Relaxed surfaces of MnMo3 (Fm-3m)

Miller indices refer to the conventional cell with roughly a = 6.2 Å. A slab's termination, or an adsorbate's site, needn't be the most stable one. Unless it was free, the lattice is the bulk crystal's, which may come from another functional.

A (110) slab (5 Mn and 15 Mo atoms, net moment 10.1 μB), relaxed in r2SCAN:
20
Lattice="4.3977 0 0 0 6.2192 0 0 0 23.3753" pbc="T T F"
Mn 0 0 7.282
Mo 2.199 1.594 7.311
Mo 2.199 4.625 7.311
Mo 0 3.11 7.419
Mo 2.199 0 9.46
Mo 0 1.558 9.471
Mn 2.199 3.11 9.516
Mo 0 4.661 9.471
Mn 0 0 11.688
Mo 2.199 1.55 11.688
Mo 0 3.11 11.688
Mo 2.199 4.669 11.688
Mo 2.199 0 13.915
Mo 0 1.558 13.904
Mn 2.199 3.11 13.859
Mo 0 4.661 13.904
Mo 0 3.11 15.956
Mn 0 0 16.093
Mo 2.199 1.594 16.064
Mo 2.199 4.625 16.064

A (311) slab (12 Mn and 36 Mo atoms, net moment 30.1 μB), relaxed in r2SCAN:
48
Lattice="4.3977 0 0 0 14.5854 0 0 0 25.831" pbc="T T F"
Mo 0 1.295 7.49
Mo 0 13.42 7.809
Mo 2.199 6.648 8.128
Mn 2.199 3.488 8.162
Mn 0 10.676 8.187
Mo 2.199 0.66 8.639
Mo 0 7.978 8.742
Mo 2.199 12.612 9.14
Mo 0 5.388 9.227
Mo 2.199 9.775 9.484
Mo 0 2.657 9.564
Mn 0 14.563 10.122
Mn 2.199 7.269 10.331
Mo 0 11.876 10.488
Mo 2.199 4.659 10.554
Mo 2.199 2.007 11.023
Mo 0 9.281 11.063
Mo 0 6.636 11.525
Mo 2.199 13.916 11.464
Mn 2.199 11.275 11.907
Mn 0 3.98 12.02
Mo 0 1.338 12.439
Mo 2.199 8.636 12.478
Mo 0 13.265 12.85
Mo 2.199 5.961 12.981
Mo 2.199 3.302 13.392
Mo 0 10.59 13.353
Mn 2.199 0.661 13.811
Mn 0 7.951 13.924
Mo 2.199 12.59 14.306
Mo 0 5.31 14.367
Mo 0 2.634 14.808
Mo 2.199 9.946 14.768
Mo 2.199 7.351 15.343
Mo 0 14.568 15.277
Mn 0 11.957 15.5
Mn 2.199 4.663 15.709
Mo 2.199 1.983 16.267
Mo 0 9.451 16.347
Mo 2.199 13.839 16.604
Mo 0 6.614 16.691
Mo 2.199 11.248 17.089
Mo 0 3.981 17.192
Mn 2.199 8.55 17.644
Mn 0 1.152 17.669
Mo 0 12.579 17.703
Mo 2.199 5.806 18.022
Mo 2.199 3.345 18.341

A (111) slab (3 Mn and 9 Mo atoms, net moment 6.1 μB), relaxed in r2SCAN with the first 4 atoms held:
12
Lattice="4.3977 0 0 -2.1988 3.8085 0 0 0 24.4543" pbc="T T F"
Mn 0 2.539 10.881
Mo 2.199 1.269 11.778
Mo 0 0 12.676
Mo 0 2.539 13.574
Mn 0 0 7.36
Mo 0 2.539 8.271
Mo 2.199 1.269 9.067
Mo 0 0 9.973
Mn 2.199 1.269 14.445
Mo 0 0 15.514
Mo 0 2.539 16.157
Mo 2.199 1.269 16.915

A (331) slab (16 Mn and 48 Mo atoms, net moment 33.6 μB), relaxed in r2SCAN:
64
Lattice="4.3977 0 0 0 19.1689 0 0 0 25.9943" pbc="T T F"
Mn 0 19.094 7.374
Mo 2.199 17.537 7.766
Mo 0 7.965 7.887
Mo 2.199 6.488 8.124
Mo 0 16.123 8.156
Mo 0 5.046 8.387
Mo 2.199 14.637 8.387
Mn 2.199 3.518 8.693
Mn 0 13.11 8.732
Mo 0 2.04 9.049
Mo 2.199 11.565 9.081
Mo 2.199 0.512 9.394
Mo 0 10.133 9.496
Mo 2.199 8.638 9.63
Mo 0 18.17 9.789
Mn 0 7.086 10.168
Mn 2.199 16.642 10.175
Mo 2.199 5.58 10.46
Mo 0 15.127 10.508
Mo 0 4.038 10.833
Mo 2.199 13.61 10.856
Mo 2.199 2.526 11.163
Mo 0 12.108 11.192
Mn 0 1.018 11.577
Mn 2.199 10.606 11.582
Mo 0 9.094 11.91
Mo 2.199 18.675 11.919
Mo 2.199 7.586 12.262
Mo 0 17.154 12.296
Mo 0 6.064 12.64
Mo 2.199 15.646 12.658
Mn 2.199 4.53 12.982
Mn 0 14.135 13.012
Mo 0 3.018 13.337
Mo 2.199 12.6 13.354
Mo 2.199 1.51 13.698
Mo 0 11.079 13.732
Mo 2.199 9.571 14.085
Mo 0 19.158 14.076
Mn 0 8.058 14.412
Mn 2.199 17.646 14.417
Mo 2.199 6.556 14.802
Mo 0 16.138 14.831
Mo 0 5.055 15.139
Mo 2.199 14.627 15.161
Mo 2.199 3.538 15.486
Mo 0 13.085 15.535
Mn 0 2.023 15.82
Mn 2.199 11.579 15.827
Mo 2.199 0.494 16.205
Mo 0 10.027 16.364
Mo 2.199 8.532 16.498
Mo 0 18.153 16.6
Mo 0 7.099 16.913
Mo 2.199 16.624 16.945
Mn 2.199 5.554 17.263
Mn 0 15.146 17.302
Mo 0 4.027 17.607
Mo 2.199 13.618 17.608
Mo 2.199 2.541 17.839
Mo 0 12.177 17.87
Mo 2.199 10.699 18.107
Mo 0 1.127 18.228
Mn 2.199 18.74 18.62

A (100) slab (4 Mn and 12 Mo atoms, net moment 7.9 μB), relaxed in r2SCAN with the first 8 atoms held:
16
Lattice="4.3977 0 0 0 4.3977 0 0 0 25.4636" pbc="T T F"
Mo 0 0 10.4
Mn 2.199 2.199 10.4
Mo 2.199 0 11.954
Mo 0 2.199 11.954
Mn 0 0 13.509
Mo 2.199 2.199 13.509
Mo 2.199 0 15.064
Mo 0 2.199 15.064
Mn 0 0 7.187
Mo 2.199 2.199 7.424
Mo 2.199 0 8.789
Mo 0 2.199 8.789
Mo 0 0 16.624
Mn 2.199 2.199 16.681
Mo 2.199 0 18.015
Mo 0 2.199 18.015

A (211) slab (9 Mn and 27 Mo atoms, net moment 18.1 μB), relaxed in r2SCAN:
36
Lattice="4.3977 0 0 0 10.772 0 0 0 24.736" pbc="T T F"
Mn 2.199 0.138 7.33
Mo 2.199 2.813 7.424
Mo 2.199 5.45 7.467
Mo 2.199 8.137 7.463
Mo 0 4.499 8.517
Mn 0 7.198 8.537
Mo 0 9.864 8.477
Mo 0 1.827 8.595
Mo 2.199 0.892 9.81
Mo 2.199 6.248 9.792
Mo 2.199 8.978 9.826
Mn 2.199 3.561 9.854
Mo 0 2.7 11.092
Mo 0 5.373 11.103
Mo 0 8.065 11.069
Mn 0 10.767 11.091
Mo 2.199 1.795 12.368
Mo 2.199 4.493 12.378
Mn 2.199 7.181 12.368
Mo 2.199 9.87 12.358
Mo 0 0.891 13.644
Mn 0 3.595 13.645
Mo 0 8.99 13.633
Mo 0 6.298 13.667
Mn 2.199 0.03 14.882
Mo 2.199 2.698 14.926
Mo 2.199 5.385 14.91
Mo 2.199 8.114 14.944
Mo 0 1.764 16.141
Mn 0 7.164 16.199
Mo 0 9.864 16.219
Mo 0 4.499 16.259
Mo 2.199 0.778 17.312
Mo 2.199 6.226 17.273
Mo 2.199 8.912 17.269
Mn 2.199 3.453 17.406

A (210) slab (16 Mn and 48 Mo atoms, net moment 41.1 μB), relaxed in r2SCAN:
64
Lattice="6.2192 0 0 0 13.9066 0 0 0 25.7053" pbc="T T F"
Mn 0 0.025 7.286
Mo 3.11 13.802 7.515
Mo 1.595 11.853 7.985
Mo 4.625 11.853 7.985
Mo 1.372 5.219 8.22
Mo 4.848 5.219 8.22
Mn 3.11 2.9 8.559
Mn 0 9.727 8.622
Mo 0 2.925 8.749
Mo 3.11 9.801 8.741
Mo 1.552 0.735 9.325
Mo 4.667 0.735 9.325
Mo 1.555 7.531 9.257
Mo 4.664 7.531 9.257
Mo 0 12.515 10.047
Mn 3.11 12.552 10.122
Mo 3.11 5.569 10.15
Mn 0 5.578 10.31
Mo 1.537 3.483 10.727
Mo 4.683 3.483 10.727
Mo 1.565 10.397 10.7
Mo 4.655 10.397 10.7
Mo 3.11 1.398 11.448
Mo 0 8.327 11.403
Mn 3.11 8.319 11.444
Mn 0 1.377 11.499
Mo 1.563 6.268 12.212
Mo 4.656 6.268 12.212
Mo 1.554 13.212 12.156
Mo 4.665 13.212 12.156
Mn 0 11.143 12.822
Mo 3.11 11.134 12.803
Mo 0 4.163 12.902
Mn 3.11 4.154 12.883
Mo 1.556 2.085 13.549
Mo 4.664 2.085 13.549
Mo 1.546 9.03 13.493
Mo 4.673 9.03 13.493
Mn 3.11 0.014 14.207
Mn 0 6.978 14.261
Mo 3.11 6.97 14.303
Mo 0 13.9 14.257
Mo 1.545 4.901 15.005
Mo 4.674 4.901 15.005
Mo 1.573 11.814 14.978
Mo 4.646 11.814 14.978
Mn 3.11 9.719 15.395
Mn 0 2.745 15.584
Mo 0 9.728 15.555
Mo 3.11 2.782 15.658
Mo 1.557 0.656 16.381
Mo 4.662 0.656 16.381
Mo 1.555 7.767 16.448
Mo 4.664 7.767 16.448
Mo 0 5.496 16.964
Mo 3.11 12.372 16.957
Mn 3.11 5.57 17.084
Mn 0 12.397 17.146
Mo 1.738 10.078 17.485
Mo 4.481 10.078 17.485
Mo 1.515 3.444 17.72
Mo 4.704 3.444 17.72
Mo 0 1.495 18.191
Mn 3.11 1.366 18.419

A (221) slab (10 Mn and 30 Mo atoms, net moment 21.6 μB), relaxed in r2SCAN:
40
Lattice="4.3977 0 0 0 13.193 0 0 0 24.9454" pbc="T T F"
Mo 2.199 4.286 7.547
Mn 2.199 9.512 7.878
Mo 0 2.863 7.956
Mo 2.199 1.465 8.373
Mo 0 7.97 8.42
Mo 2.199 6.602 8.925
Mn 0 13.186 8.865
Mo 0 5.153 9.213
Mo 2.199 11.761 9.333
Mo 0 10.273 9.829
Mn 2.199 3.678 9.932
Mo 0 2.219 10.387
Mo 2.199 8.816 10.359
Mo 2.199 0.731 10.922
Mn 0 7.344 10.923
Mo 2.199 5.866 11.429
Mo 0 12.468 11.406
Mn 2.199 11.008 11.916
Mo 0 4.401 11.959
Mo 0 9.538 12.443
Mo 2.199 2.922 12.502
Mn 0 1.452 13.029
Mo 2.199 8.059 12.986
Mo 0 6.594 13.516
Mo 2.199 13.185 13.539
Mn 2.199 5.116 14.023
Mo 0 11.729 14.024
Mo 0 3.644 14.587
Mo 2.199 10.241 14.558
Mn 0 8.782 15.013
Mo 2.199 2.187 15.117
Mo 0 0.699 15.612
Mo 2.199 7.307 15.733
Mo 0 5.858 16.02
Mn 2.199 12.467 16.08
Mo 2.199 4.49 16.526
Mo 0 10.995 16.573
Mo 2.199 9.597 16.989
Mn 0 2.948 17.067
Mo 0 8.174 17.398
